Relaxed structures from a DFT study of the Zr vacancy on Si-terminated CrB-type ZrSi(010)

They can include metastable forms and reference structures, such as a clean host or a free molecule. Learned potentials proposed many of the starting structures, and made any amorphous part.

A slab (32 Si and 31 Zr atoms), relaxed in r2SCAN with the first 16 atoms held:
63
Lattice="7.5203 -7.5379 0 7.5203 7.5379 0 0 0 23" pbc="T T F"
Si 8.46 -5.653 6.5
Si 4.7 -1.885 6.5
Si 8.46 -1.885 6.5
Si 12.22 -1.885 6.5
Si 4.7 1.885 6.5
Si 8.46 1.885 6.5
Si 12.22 1.885 6.5
Si 8.46 5.653 6.5
Zr 6.58 -3.769 7.168
Zr 10.34 -3.769 7.168
Zr 2.82 0 7.168
Zr 6.58 0 7.168
Zr 10.34 0 7.168
Zr 14.101 0 7.168
Zr 6.58 3.769 7.168
Zr 10.34 3.769 7.168
Zr 8.46 -5.649 9.29
Zr 4.694 -1.886 9.306
Zr 8.46 -1.882 9.303
Zr 12.227 -1.886 9.306
Zr 4.694 1.887 9.306
Zr 8.46 1.882 9.303
Zr 12.227 1.887 9.305
Zr 8.461 5.649 9.29
Si 6.583 -3.767 9.921
Si 10.338 -3.767 9.921
Si 2.817 0 9.901
Si 6.573 0 9.921
Si 10.348 0 9.921
Si 14.104 0 9.901
Si 6.583 3.767 9.921
Si 10.338 3.767 9.921
Si 0.941 0 11.51
Si 4.701 -3.769 11.573
Si 8.461 -3.766 11.566
Si 4.691 0 11.57
Si 8.461 0 11.561
Si 12.231 0 11.57
Si 4.701 3.769 11.572
Si 8.461 3.766 11.566
Zr 6.58 -5.653 12.144
Zr 2.821 -1.884 12.144
Zr 6.584 -1.876 12.138
Zr 10.338 -1.876 12.138
Zr 2.822 1.885 12.144
Zr 6.584 1.876 12.138
Zr 10.338 1.876 12.139
Zr 6.58 5.654 12.144
Zr 8.461 -3.746 14.345
Zr 4.687 0 14.345
Zr 12.235 0 14.344
Zr 8.461 3.745 14.344
Zr 4.701 -3.769 14.391
Zr 8.461 0 14.351
Zr 4.7 3.769 14.389
Si 6.67 -5.718 14.836
Si 2.731 -1.82 14.836
Si 2.729 1.819 14.835
Si 6.671 5.717 14.836
Si 6.562 -1.886 14.874
Si 10.36 -1.886 14.873
Si 6.561 1.885 14.874
Si 10.361 1.885 14.874

A slab (32 Si and 31 Zr atoms), relaxed in r2SCAN with the first 16 atoms held:
63
Lattice="7.5203 -7.5379 0 7.5203 7.5379 0 0 0 23" pbc="T T F"
Si 8.46 -5.653 6.5
Si 4.7 -1.885 6.5
Si 8.46 -1.885 6.5
Si 12.22 -1.885 6.5
Si 4.7 1.885 6.5
Si 8.46 1.885 6.5
Si 12.22 1.885 6.5
Si 8.46 5.653 6.5
Zr 6.58 -3.769 7.168
Zr 10.34 -3.769 7.168
Zr 2.82 0 7.168
Zr 6.58 0 7.168
Zr 10.34 0 7.168
Zr 14.101 0 7.168
Zr 6.58 3.769 7.168
Zr 10.34 3.769 7.168
Zr 8.452 -5.651 9.292
Zr 4.696 -1.882 9.297
Zr 8.464 -1.895 9.29
Zr 12.224 -1.89 9.281
Zr 4.701 1.873 9.288
Zr 8.471 1.883 9.287
Zr 12.225 1.89 9.294
Zr 8.454 5.66 9.311
Si 6.584 -3.766 9.938
Si 10.34 -3.778 9.923
Si 2.813 0.009 9.942
Si 6.588 -0.008 9.912
Si 10.349 -0.006 9.909
Si 14.1 0.006 9.906
Si 6.583 3.753 9.914
Si 10.344 3.776 9.919
Si 4.693 -3.748 11.54
Si 4.714 -0.016 11.541
Si 8.477 -0.014 11.532
Si 12.252 0.008 11.51
Si 8.477 3.738 11.519
Si 4.718 3.755 11.52
Si 8.485 -3.768 11.559
Si 0.906 0.041 11.557
Zr 10.38 -1.881 12.128
Zr 10.358 1.86 12.142
Zr 6.576 5.628 12.132
Zr 6.575 -5.617 12.172
Zr 6.601 -1.888 12.171
Zr 2.769 -1.836 12.211
Zr 2.855 1.883 12.173
Zr 6.597 1.871 12.156
Zr 12.27 -0.022 14.21
Si 1.976 0.244 14.196
Zr 4.702 -3.73 14.294
Zr 8.586 -3.682 14.3
Zr 8.514 -0.032 14.329
Zr 8.591 3.55 14.299
Zr 4.801 3.756 14.251
Zr 4.782 -0.015 14.352
Si 7.903 6.143 14.403
Si 6.633 -1.956 14.935
Si 10.493 -1.854 14.862
Si 10.522 1.796 14.884
Si 6.648 1.878 14.918
Si 2.791 -1.948 14.982
Si 2.986 2.072 15.059

A slab (32 Si and 31 Zr atoms), relaxed in r2SCAN with the first 16 atoms held:
63
Lattice="7.5203 -7.5379 0 7.5203 7.5379 0 0 0 23" pbc="T T F"
Si 8.46 -5.653 6.5
Si 4.7 -1.885 6.5
Si 8.46 -1.885 6.5
Si 12.22 -1.885 6.5
Si 4.7 1.885 6.5
Si 8.46 1.885 6.5
Si 12.22 1.885 6.5
Si 8.46 5.653 6.5
Zr 6.58 -3.769 7.168
Zr 10.34 -3.769 7.168
Zr 2.82 0 7.168
Zr 6.58 0 7.168
Zr 10.34 0 7.168
Zr 14.101 0 7.168
Zr 6.58 3.769 7.168
Zr 10.34 3.769 7.168
Zr 8.445 -5.66 9.291
Zr 4.698 -1.876 9.304
Zr 8.46 -1.891 9.293
Zr 12.219 -1.887 9.286
Zr 4.71 1.876 9.287
Zr 8.476 1.883 9.293
Zr 12.219 1.882 9.305
Zr 8.462 5.668 9.293
Si 6.58 -3.771 9.936
Si 10.336 -3.781 9.921
Si 2.817 0.014 9.922
Si 6.592 -0.004 9.914
Si 10.346 -0.008 9.921
Si 14.09 -0.003 9.915
Si 6.594 3.762 9.914
Si 10.343 3.783 9.929
Si 0.92 0.026 11.502
Si 4.72 -0.01 11.53
Si 8.476 -0.019 11.547
Si 4.722 3.754 11.489
Si 8.479 3.762 11.536
Si 8.465 -3.788 11.553
Si 4.682 -3.749 11.565
Si 12.228 -0.006 11.55
Zr 2.875 1.895 12.125
Zr 6.569 5.622 12.117
Zr 6.556 -5.646 12.166
Zr 6.597 -1.898 12.158
Zr 10.36 -1.919 12.153
Zr 2.777 -1.817 12.191
Zr 6.609 1.887 12.159
Zr 10.335 1.87 12.161
Zr 4.766 3.751 14.182
Zr 8.514 -3.841 14.297
Zr 4.526 -3.59 14.346
Zr 4.797 -0.064 14.314
Zr 12.278 -0.056 14.301
Zr 8.501 -0.038 14.329
Zr 8.527 3.685 14.306
Si 2.039 0.662 14.372
Si 7.753 6.4 14.43
Si 7.235 -6.325 14.892
Si 6.638 -1.987 14.895
Si 10.435 -1.983 14.922
Si 10.45 1.836 14.893
Si 6.58 1.888 14.937
Si 2.629 -1.685 15.016

A slab (32 Si and 31 Zr atoms), relaxed in r2SCAN with the first 16 atoms held:
63
Lattice="7.5203 -7.5379 0 7.5203 7.5379 0 0 0 23" pbc="T T F"
Si 8.46 -5.653 6.5
Si 4.7 -1.885 6.5
Si 8.46 -1.885 6.5
Si 12.22 -1.885 6.5
Si 4.7 1.885 6.5
Si 8.46 1.885 6.5
Si 12.22 1.885 6.5
Si 8.46 5.653 6.5
Zr 6.58 -3.769 7.168
Zr 10.34 -3.769 7.168
Zr 2.82 0 7.168
Zr 6.58 0 7.168
Zr 10.34 0 7.168
Zr 14.101 0 7.168
Zr 6.58 3.769 7.168
Zr 10.34 3.769 7.168
Zr 8.46 -5.683 9.284
Zr 4.721 -1.886 9.297
Zr 8.46 -1.887 9.295
Zr 12.2 -1.886 9.297
Zr 4.7 1.882 9.289
Zr 8.46 1.902 9.282
Zr 12.22 1.882 9.289
Zr 8.46 5.665 9.31
Si 6.596 -3.786 9.925
Si 10.325 -3.786 9.925
Si 2.831 -0.014 9.931
Si 6.591 0.01 9.907
Si 10.33 0.01 9.907
Si 14.089 -0.014 9.931
Si 6.574 3.782 9.922
Si 10.346 3.782 9.922
Si 4.742 -3.781 11.532
Si 4.739 0.012 11.521
Si 8.46 0.022 11.535
Si 12.181 0.012 11.522
Si 4.659 3.757 11.533
Si 8.46 3.821 11.528
Si 8.46 -3.796 11.562
Si 0.94 -0.05 11.563
Zr 2.896 -1.902 12.143
Zr 6.6 1.931 12.14
Zr 10.321 1.931 12.14
Zr 6.505 5.637 12.144
Zr 6.595 -5.701 12.163
Zr 6.619 -1.879 12.16
Zr 10.302 -1.879 12.16
Zr 2.806 1.837 12.163
Si 2.109 -0.316 14.213
Zr 8.46 3.874 14.221
Si 7.29 7.224 14.216
Zr 4.818 -3.85 14.29
Zr 8.46 -3.678 14.324
Zr 4.838 0.14 14.301
Zr 8.46 0.053 14.317
Zr 12.081 0.142 14.302
Zr 4.581 3.686 14.291
Si 6.656 -5.684 14.931
Si 6.528 -1.844 14.914
Si 10.394 -1.844 14.914
Si 2.741 1.853 14.931
Si 6.649 2.053 14.883
Si 10.271 2.053 14.883

A slab (64 Si and 64 Zr atoms), relaxed in r2SCAN with the first 32 atoms held:
128
Lattice="15.0406 0 0 7.5203 15.0758 0 0 0 23" pbc="T T F"
Si 0.94 1.885 6.5
Si 4.7 1.885 6.5
Si 8.46 1.885 6.5
Si 12.22 1.885 6.5
Si 4.7 5.653 6.5
Si 8.46 5.653 6.5
Si 12.22 5.653 6.5
Si 15.981 5.653 6.5
Si 4.7 9.422 6.5
Si 8.46 9.422 6.5
Si 12.22 9.422 6.5
Si 15.981 9.422 6.5
Si 8.46 13.191 6.5
Si 12.22 13.191 6.5
Si 15.981 13.191 6.5
Si 19.741 13.191 6.5
Zr 2.82 0 7.168
Zr 6.58 0 7.168
Zr 10.34 0 7.168
Zr 14.101 0 7.168
Zr 2.82 3.769 7.168
Zr 6.58 3.769 7.168
Zr 10.34 3.769 7.168
Zr 14.101 3.769 7.168
Zr 6.58 7.538 7.168
Zr 10.34 7.538 7.168
Zr 14.101 7.538 7.168
Zr 17.861 7.538 7.168
Zr 6.58 11.307 7.168
Zr 10.34 11.307 7.168
Zr 14.101 11.307 7.168
Zr 17.861 11.307 7.168
Zr 0.94 1.885 9.3
Zr 4.7 1.885 9.3
Zr 8.46 1.885 9.3
Zr 12.22 1.885 9.3
Zr 4.7 5.653 9.3
Zr 8.46 5.653 9.3
Zr 12.22 5.653 9.3
Zr 15.981 5.653 9.3
Zr 4.7 9.422 9.3
Zr 8.46 9.422 9.3
Zr 12.22 9.422 9.3
Zr 15.981 9.422 9.3
Zr 8.46 13.191 9.3
Zr 12.22 13.191 9.3
Zr 15.981 13.191 9.3
Zr 19.741 13.191 9.3
Si 2.82 0 9.917
Si 6.58 0 9.917
Si 10.34 0 9.917
Si 14.101 0 9.917
Si 2.82 3.769 9.917
Si 6.58 3.769 9.917
Si 10.34 3.769 9.917
Si 14.101 3.769 9.917
Si 6.58 7.538 9.917
Si 10.34 7.538 9.917
Si 14.101 7.538 9.917
Si 17.861 7.538 9.917
Si 6.58 11.307 9.917
Si 10.34 11.307 9.917
Si 14.101 11.307 9.917
Si 17.861 11.307 9.917
Si 0.94 0 11.554
Si 4.7 0 11.554
Si 8.46 0 11.554
Si 12.22 0 11.554
Si 4.7 3.769 11.554
Si 8.46 3.769 11.554
Si 12.22 3.769 11.554
Si 15.981 3.769 11.554
Si 4.7 7.538 11.554
Si 8.46 7.538 11.554
Si 12.22 7.538 11.554
Si 15.981 7.538 11.554
Si 8.46 11.307 11.554
Si 12.22 11.307 11.554
Si 15.981 11.307 11.554
Si 19.741 11.307 11.554
Zr 2.82 1.885 12.129
Zr 6.58 1.885 12.129
Zr 10.34 1.885 12.129
Zr 14.101 1.885 12.129
Zr 2.82 5.653 12.129
Zr 6.58 5.653 12.129
Zr 10.34 5.653 12.129
Zr 14.101 5.653 12.129
Zr 6.58 9.422 12.129
Zr 10.34 9.422 12.129
Zr 14.101 9.422 12.129
Zr 17.861 9.422 12.129
Zr 6.58 13.191 12.129
Zr 10.34 13.191 12.129
Zr 14.101 13.191 12.129
Zr 17.861 13.191 12.129
Zr 0.94 0 14.346
Zr 4.7 0 14.346
Zr 8.46 0 14.346
Zr 12.22 0 14.346
Zr 4.7 3.769 14.346
Zr 8.46 3.769 14.346
Zr 12.22 3.769 14.346
Zr 15.981 3.769 14.346
Zr 4.7 7.538 14.346
Zr 8.46 7.538 14.346
Zr 12.22 7.538 14.346
Zr 15.981 7.538 14.346
Zr 8.46 11.307 14.346
Zr 12.22 11.307 14.346
Zr 15.981 11.307 14.346
Zr 19.741 11.307 14.346
Si 2.82 1.885 14.864
Si 6.58 1.885 14.864
Si 10.34 1.885 14.864
Si 14.101 1.885 14.864
Si 2.82 5.653 14.864
Si 6.58 5.653 14.864
Si 10.34 5.653 14.864
Si 14.101 5.653 14.864
Si 6.58 9.422 14.864
Si 10.34 9.422 14.864
Si 14.101 9.422 14.864
Si 17.861 9.422 14.864
Si 6.58 13.191 14.864
Si 10.34 13.191 14.864
Si 14.101 13.191 14.864
Si 17.861 13.191 14.864

A slab (64 Si and 63 Zr atoms), relaxed in r2SCAN with the first 32 atoms held:
127
Lattice="15.0406 0 0 7.5203 15.0758 0 0 0 23" pbc="T T F"
Si 0.94 1.885 6.5
Si 4.7 1.885 6.5
Si 8.46 1.885 6.5
Si 12.22 1.885 6.5
Si 4.7 5.653 6.5
Si 8.46 5.653 6.5
Si 12.22 5.653 6.5
Si 15.981 5.653 6.5
Si 4.7 9.422 6.5
Si 8.46 9.422 6.5
Si 12.22 9.422 6.5
Si 15.981 9.422 6.5
Si 8.46 13.191 6.5
Si 12.22 13.191 6.5
Si 15.981 13.191 6.5
Si 19.741 13.191 6.5
Zr 2.82 0 7.168
Zr 6.58 0 7.168
Zr 10.34 0 7.168
Zr 14.101 0 7.168
Zr 2.82 3.769 7.168
Zr 6.58 3.769 7.168
Zr 10.34 3.769 7.168
Zr 14.101 3.769 7.168
Zr 6.58 7.538 7.168
Zr 10.34 7.538 7.168
Zr 14.101 7.538 7.168
Zr 17.861 7.538 7.168
Zr 6.58 11.307 7.168
Zr 10.34 11.307 7.168
Zr 14.101 11.307 7.168
Zr 17.861 11.307 7.168
Zr 0.942 1.881 9.308
Zr 4.694 1.875 9.305
Zr 8.457 1.881 9.297
Zr 12.224 1.877 9.291
Zr 4.702 5.65 9.3
Zr 8.46 5.649 9.297
Zr 15.983 5.646 9.297
Zr 12.22 5.653 9.289
Zr 4.7 9.423 9.289
Zr 8.463 9.43 9.297
Zr 12.222 9.426 9.3
Zr 15.98 9.427 9.297
Zr 8.462 13.195 9.308
Zr 12.215 13.201 9.305
Zr 15.977 13.195 9.297
Zr 19.744 13.199 9.291
Si 2.81 0 9.929
Si 6.572 0 9.922
Si 10.344 0 9.915
Si 14.105 0 9.938
Si 2.825 3.762 9.92
Si 6.579 3.763 9.917
Si 10.34 3.763 9.911
Si 14.096 3.766 9.921
Si 6.584 7.541 9.912
Si 10.341 7.539 9.912
Si 14.105 7.535 9.912
Si 17.861 7.537 9.912
Si 6.576 11.31 9.921
Si 10.345 11.314 9.92
Si 14.099 11.313 9.917
Si 17.861 11.313 9.911
Si 8.465 0 11.537
Si 12.235 0 11.528
Si 8.463 3.763 11.547
Si 12.215 3.777 11.525
Si 15.991 3.788 11.526
Si 4.711 7.544 11.546
Si 12.232 7.532 11.546
Si 8.471 11.288 11.526
Si 15.984 11.313 11.547
Si 19.735 11.299 11.525
Si 0.917 0 11.583
Si 4.686 0 11.577
Si 4.7 3.755 11.56
Si 8.464 7.54 11.552
Si 15.984 7.536 11.552
Si 12.22 11.321 11.56
Zr 6.59 1.877 12.136
Zr 10.347 1.877 12.137
Zr 14.108 5.645 12.142
Zr 2.834 5.661 12.126
Zr 6.585 5.651 12.126
Zr 10.345 5.652 12.12
Zr 6.587 9.431 12.142
Zr 10.355 9.415 12.126
Zr 14.104 9.425 12.126
Zr 17.865 9.424 12.12
Zr 14.11 13.199 12.136
Zr 17.867 13.198 12.137
Zr 2.796 1.878 12.181
Zr 14.082 1.923 12.152
Zr 6.562 13.152 12.151
Zr 10.316 13.198 12.181
Zr 12.236 0 14.229
Si 0.632 1.165 14.247
Si 8.152 13.91 14.248
Zr 8.507 0 14.318
Zr 8.494 3.75 14.331
Zr 12.192 3.829 14.279
Zr 16.092 3.857 14.293
Zr 4.741 7.539 14.329
Zr 8.477 7.521 14.342
Zr 12.261 7.537 14.329
Zr 15.997 7.555 14.342
Zr 8.571 11.219 14.293
Zr 19.712 11.247 14.279
Zr 16.014 11.326 14.331
Zr 4.766 0 14.357
Zr 4.708 3.76 14.362
Zr 12.228 11.317 14.362
Si 2.815 1.84 14.944
Si 6.62 1.888 14.88
Si 10.464 1.858 14.88
Si 6.604 5.633 14.86
Si 10.375 5.645 14.85
Si 14.134 5.609 14.887
Si 2.864 5.696 14.86
Si 10.384 9.38 14.861
Si 14.124 9.443 14.86
Si 17.895 9.431 14.85
Si 6.613 9.467 14.887
Si 10.335 13.237 14.944
Si 14.14 13.189 14.881
Si 17.984 13.217 14.88

A slab (64 Si and 63 Zr atoms), relaxed in r2SCAN with the first 32 atoms held:
127
Lattice="15.0406 0 0 7.5203 15.0758 0 0 0 23" pbc="T T F"
Si 0.94 1.885 6.5
Si 4.7 1.885 6.5
Si 8.46 1.885 6.5
Si 12.22 1.885 6.5
Si 4.7 5.653 6.5
Si 8.46 5.653 6.5
Si 12.22 5.653 6.5
Si 15.981 5.653 6.5
Si 4.7 9.422 6.5
Si 8.46 9.422 6.5
Si 12.22 9.422 6.5
Si 15.981 9.422 6.5
Si 8.46 13.191 6.5
Si 12.22 13.191 6.5
Si 15.981 13.191 6.5
Si 19.741 13.191 6.5
Zr 2.82 0 7.168
Zr 6.58 0 7.168
Zr 10.34 0 7.168
Zr 14.101 0 7.168
Zr 2.82 3.769 7.168
Zr 6.58 3.769 7.168
Zr 10.34 3.769 7.168
Zr 14.101 3.769 7.168
Zr 6.58 7.538 7.168
Zr 10.34 7.538 7.168
Zr 14.101 7.538 7.168
Zr 17.861 7.538 7.168
Zr 6.58 11.307 7.168
Zr 10.34 11.307 7.168
Zr 14.101 11.307 7.168
Zr 17.861 11.307 7.168
Zr 0.943 1.877 9.31
Zr 4.695 1.872 9.298
Zr 8.458 1.881 9.296
Zr 12.22 1.879 9.3
Zr 15.982 5.644 9.295
Zr 4.701 5.651 9.294
Zr 8.46 5.65 9.294
Zr 12.219 5.651 9.294
Zr 8.459 9.432 9.295
Zr 12.222 9.425 9.294
Zr 15.981 9.426 9.294
Zr 19.74 9.425 9.293
Zr 8.458 13.198 9.31
Zr 12.221 13.197 9.3
Zr 15.983 13.195 9.296
Zr 19.747 13.204 9.298
Si 6.574 -0.001 9.921
Si 10.347 0.001 9.921
Si 14.105 0.009 9.94
Si 2.824 3.762 9.914
Si 6.579 3.763 9.912
Si 10.34 3.765 9.915
Si 14.096 3.762 9.926
Si 6.581 7.539 9.91
Si 10.339 7.543 9.911
Si 14.102 7.533 9.911
Si 17.86 7.537 9.91
Si 6.577 11.314 9.914
Si 10.346 11.314 9.926
Si 14.102 11.311 9.915
Si 17.863 11.313 9.912
Si 10.337 15.066 9.94
Si 8.461 0 11.536
Si 4.701 3.763 11.546
Si 8.459 3.766 11.545
Si 12.214 3.768 11.54
Si 15.988 3.786 11.522
Si 4.7 7.538 11.543
Si 8.458 7.543 11.546
Si 12.221 7.538 11.548
Si 15.983 7.533 11.546
Si 8.453 11.291 11.523
Si 12.227 11.308 11.539
Si 15.983 11.31 11.545
Si 19.74 11.313 11.546
Si 0.94 0 11.579
Si 12.232 0.006 11.56
Si 12.209 15.07 11.559
Zr 6.584 1.877 12.13
Zr 10.33 1.881 12.147
Zr 14.1 5.647 12.144
Zr 2.827 5.656 12.12
Zr 6.579 5.653 12.123
Zr 10.338 5.655 12.12
Zr 6.574 9.42 12.12
Zr 10.342 9.429 12.144
Zr 14.104 9.421 12.12
Zr 17.863 9.423 12.123
Zr 14.111 13.195 12.147
Zr 17.857 13.199 12.13
Zr 2.813 1.889 12.166
Zr 14.102 1.912 12.172
Zr 6.587 13.186 12.166
Zr 10.339 13.164 12.172
Zr 8.46 0 14.312
Zr 4.754 0.052 14.309
Si 0.686 1.135 14.253
Zr 4.704 3.801 14.345
Zr 8.456 3.76 14.329
Zr 12.153 3.823 14.297
Zr 16.068 3.849 14.281
Zr 4.701 7.538 14.326
Zr 8.466 7.533 14.334
Zr 12.22 7.538 14.334
Zr 15.975 7.543 14.334
Zr 8.374 11.227 14.281
Zr 12.288 11.253 14.298
Zr 15.985 11.315 14.329
Zr 19.737 11.274 14.345
Si 8.712 13.942 14.254
Zr 19.688 15.024 14.31
Si 2.833 1.896 14.936
Si 6.576 1.883 14.862
Si 10.396 1.889 14.905
Si 10.343 5.648 14.85
Si 14.098 5.605 14.887
Si 6.59 5.657 14.862
Si 17.873 5.691 14.856
Si 6.569 9.385 14.856
Si 14.098 9.427 14.85
Si 17.851 9.419 14.862
Si 10.342 9.472 14.888
Si 14.045 13.187 14.905
Si 17.865 13.193 14.862
Si 21.606 13.178 14.937

A slab (64 Si and 63 Zr atoms), relaxed in r2SCAN with the first 32 atoms held:
127
Lattice="15.0406 0 0 7.5203 15.0758 0 0 0 23" pbc="T T F"
Si 0.94 1.885 6.5
Si 4.7 1.885 6.5
Si 8.46 1.885 6.5
Si 12.22 1.885 6.5
Si 4.7 5.653 6.5
Si 8.46 5.653 6.5
Si 12.22 5.653 6.5
Si 15.981 5.653 6.5
Si 4.7 9.422 6.5
Si 8.46 9.422 6.5
Si 12.22 9.422 6.5
Si 15.981 9.422 6.5
Si 8.46 13.191 6.5
Si 12.22 13.191 6.5
Si 15.981 13.191 6.5
Si 19.741 13.191 6.5
Zr 2.82 0 7.168
Zr 6.58 0 7.168
Zr 10.34 0 7.168
Zr 14.101 0 7.168
Zr 2.82 3.769 7.168
Zr 6.58 3.769 7.168
Zr 10.34 3.769 7.168
Zr 14.101 3.769 7.168
Zr 6.58 7.538 7.168
Zr 10.34 7.538 7.168
Zr 14.101 7.538 7.168
Zr 17.861 7.538 7.168
Zr 6.58 11.307 7.168
Zr 10.34 11.307 7.168
Zr 14.101 11.307 7.168
Zr 17.861 11.307 7.168
Zr 0.94 1.873 9.309
Zr 4.707 1.882 9.298
Zr 8.46 1.881 9.293
Zr 12.214 1.882 9.298
Zr 15.981 5.642 9.293
Zr 4.702 5.65 9.292
Zr 8.46 5.659 9.291
Zr 12.218 5.65 9.292
Zr 4.706 9.427 9.303
Zr 8.46 9.432 9.301
Zr 12.215 9.427 9.303
Zr 15.981 9.419 9.297
Zr 8.461 13.211 9.293
Zr 12.223 13.199 9.301
Zr 15.981 13.189 9.292
Zr 19.738 13.199 9.301
Si 2.826 0.009 9.932
Si 6.587 -0.001 9.911
Si 10.334 -0.001 9.911
Si 14.095 0.009 9.932
Si 2.82 3.758 9.923
Si 6.584 3.768 9.911
Si 10.337 3.767 9.911
Si 14.101 3.758 9.923
Si 6.581 7.541 9.913
Si 10.34 7.541 9.913
Si 14.099 7.532 9.911
Si 17.863 7.532 9.912
Si 6.588 11.325 9.931
Si 10.333 11.324 9.931
Si 14.098 11.306 9.914
Si 17.864 11.306 9.915
Si 0.94 0.036 11.537
Si 4.728 0 11.522
Si 12.193 0 11.522
Si 15.981 3.739 11.534
Si 4.72 3.77 11.528
Si 8.46 3.773 11.532
Si 12.201 3.77 11.528
Si 15.981 7.527 11.547
Si 15.981 11.29 11.545
Si 15.981 15.072 11.537
Si 4.701 7.53 11.55
Si 8.46 7.545 11.55
Si 12.22 7.53 11.55
Si 8.46 11.332 11.583
Si 12.209 11.317 11.561
Si 19.752 11.317 11.562
Zr 6.605 1.89 12.145
Zr 10.316 1.89 12.146
Zr 2.811 5.626 12.137
Zr 14.11 5.626 12.137
Zr 6.587 5.653 12.121
Zr 10.334 5.653 12.121
Zr 6.584 9.425 12.136
Zr 10.337 9.425 12.136
Zr 14.095 9.414 12.127
Zr 17.867 9.414 12.127
Zr 14.11 13.182 12.124
Zr 17.852 13.182 12.124
Zr 2.872 1.898 12.15
Zr 14.049 1.897 12.15
Zr 10.331 13.241 12.172
Zr 21.63 13.241 12.172
Zr 15.981 3.746 14.229
Si 2.105 0.347 14.267
Si 14.813 0.347 14.269
Zr 8.46 3.745 14.312
Zr 4.777 3.807 14.285
Zr 12.144 3.807 14.285
Zr 4.683 7.504 14.336
Zr 8.46 7.518 14.332
Zr 12.238 7.504 14.336
Zr 15.981 7.511 14.338
Zr 15.981 11.268 14.325
Zr 12.322 14.981 14.303
Zr 19.639 14.981 14.302
Zr 15.981 15.072 14.325
Zr 8.46 11.245 14.352
Zr 12.22 11.313 14.356
Zr 19.741 11.313 14.356
Si 6.533 1.868 14.895
Si 10.388 1.869 14.896
Si 2.786 5.543 14.877
Si 14.135 5.544 14.877
Si 6.578 5.636 14.855
Si 10.343 5.636 14.855
Si 6.558 9.393 14.871
Si 10.362 9.393 14.871
Si 14.095 9.401 14.861
Si 17.866 9.401 14.861
Si 6.636 13.221 14.934
Si 10.285 13.221 14.934
Si 14.139 13.153 14.868
Si 17.823 13.152 14.869

A slab (64 Si and 63 Zr atoms), relaxed in r2SCAN with the first 32 atoms held:
127
Lattice="15.0406 0 0 7.5203 15.0758 0 0 0 23" pbc="T T F"
Si 0.94 1.885 6.5
Si 4.7 1.885 6.5
Si 8.46 1.885 6.5
Si 12.22 1.885 6.5
Si 4.7 5.653 6.5
Si 8.46 5.653 6.5
Si 12.22 5.653 6.5
Si 15.981 5.653 6.5
Si 4.7 9.422 6.5
Si 8.46 9.422 6.5
Si 12.22 9.422 6.5
Si 15.981 9.422 6.5
Si 8.46 13.191 6.5
Si 12.22 13.191 6.5
Si 15.981 13.191 6.5
Si 19.741 13.191 6.5
Zr 2.82 0 7.168
Zr 6.58 0 7.168
Zr 10.34 0 7.168
Zr 14.101 0 7.168
Zr 2.82 3.769 7.168
Zr 6.58 3.769 7.168
Zr 10.34 3.769 7.168
Zr 14.101 3.769 7.168
Zr 6.58 7.538 7.168
Zr 10.34 7.538 7.168
Zr 14.101 7.538 7.168
Zr 17.861 7.538 7.168
Zr 6.58 11.307 7.168
Zr 10.34 11.307 7.168
Zr 14.101 11.307 7.168
Zr 17.861 11.307 7.168
Zr 0.942 1.869 9.307
Zr 4.704 1.877 9.295
Zr 8.462 1.885 9.292
Zr 12.216 1.883 9.3
Zr 4.7 5.65 9.296
Zr 12.222 5.648 9.296
Zr 15.98 5.642 9.297
Zr 8.459 5.658 9.294
Zr 8.461 9.434 9.297
Zr 12.219 9.428 9.296
Zr 15.982 9.418 9.294
Zr 19.741 9.426 9.296
Zr 8.459 13.207 9.307
Zr 12.226 13.193 9.3
Zr 15.979 13.191 9.292
Zr 19.738 13.199 9.295
Si 10.333 0.002 9.908
Si 14.095 0.008 9.935
Si 2.814 3.753 9.924
Si 6.58 3.768 9.911
Si 10.341 3.771 9.914
Si 14.103 3.756 9.935
Si 6.578 7.544 9.911
Si 10.341 7.545 9.91
Si 14.1 7.531 9.91
Si 17.863 7.532 9.911
Si 6.587 11.323 9.924
Si 10.338 11.32 9.935
Si 14.101 11.305 9.914
Si 17.86 11.308 9.911
Si 10.346 15.068 9.935
Si 14.108 15.074 9.908
Si 4.729 -0.001 11.518
Si 8.46 0 11.533
Si 12.191 0.001 11.518
Si 4.704 3.761 11.543
Si 8.458 3.78 11.54
Si 12.209 3.771 11.543
Si 4.7 7.538 11.549
Si 12.22 7.538 11.549
Si 15.985 7.526 11.545
Si 8.456 7.55 11.545
Si 12.232 11.305 11.543
Si 15.983 11.296 11.54
Si 19.738 11.315 11.543
Si 0.94 0 11.554
Si 15.982 3.741 11.561
Si 8.459 11.335 11.561
Zr 6.594 1.888 12.122
Zr 10.318 1.892 12.142
Zr 2.82 5.638 12.125
Zr 14.105 5.641 12.15
Zr 6.577 5.658 12.124
Zr 10.336 5.663 12.12
Zr 6.58 9.438 12.125
Zr 10.336 9.435 12.15
Zr 14.105 9.412 12.12
Zr 17.864 9.418 12.124
Zr 14.123 13.184 12.142
Zr 17.847 13.188 12.122
Zr 2.839 1.861 12.161
Zr 14.064 1.876 12.172
Zr 10.377 13.2 12.172
Zr 21.602 13.215 12.161
Si 14.848 0.262 14.25
Si 9.593 14.814 14.249
Zr 8.46 0 14.319
Zr 4.804 0.082 14.289
Zr 4.743 3.772 14.336
Zr 8.468 3.78 14.324
Zr 12.151 3.834 14.298
Zr 16.044 3.809 14.299
Zr 4.7 7.538 14.33
Zr 12.22 7.538 14.339
Zr 15.979 7.524 14.329
Zr 8.462 7.552 14.329
Zr 12.29 11.242 14.298
Zr 8.397 11.267 14.299
Zr 15.973 11.296 14.324
Zr 19.698 11.304 14.336
Zr 19.637 14.994 14.289
Si 10.343 5.663 14.85
Si 14.098 9.413 14.85
Si 2.848 1.876 14.938
Si 6.63 1.907 14.863
Si 10.395 1.889 14.89
Si 2.823 5.644 14.855
Si 14.095 5.593 14.898
Si 6.594 5.666 14.862
Si 6.578 9.432 14.855
Si 17.847 9.411 14.862
Si 10.346 9.483 14.898
Si 14.046 13.187 14.89
Si 17.811 13.169 14.864
Si 21.593 13.2 14.938
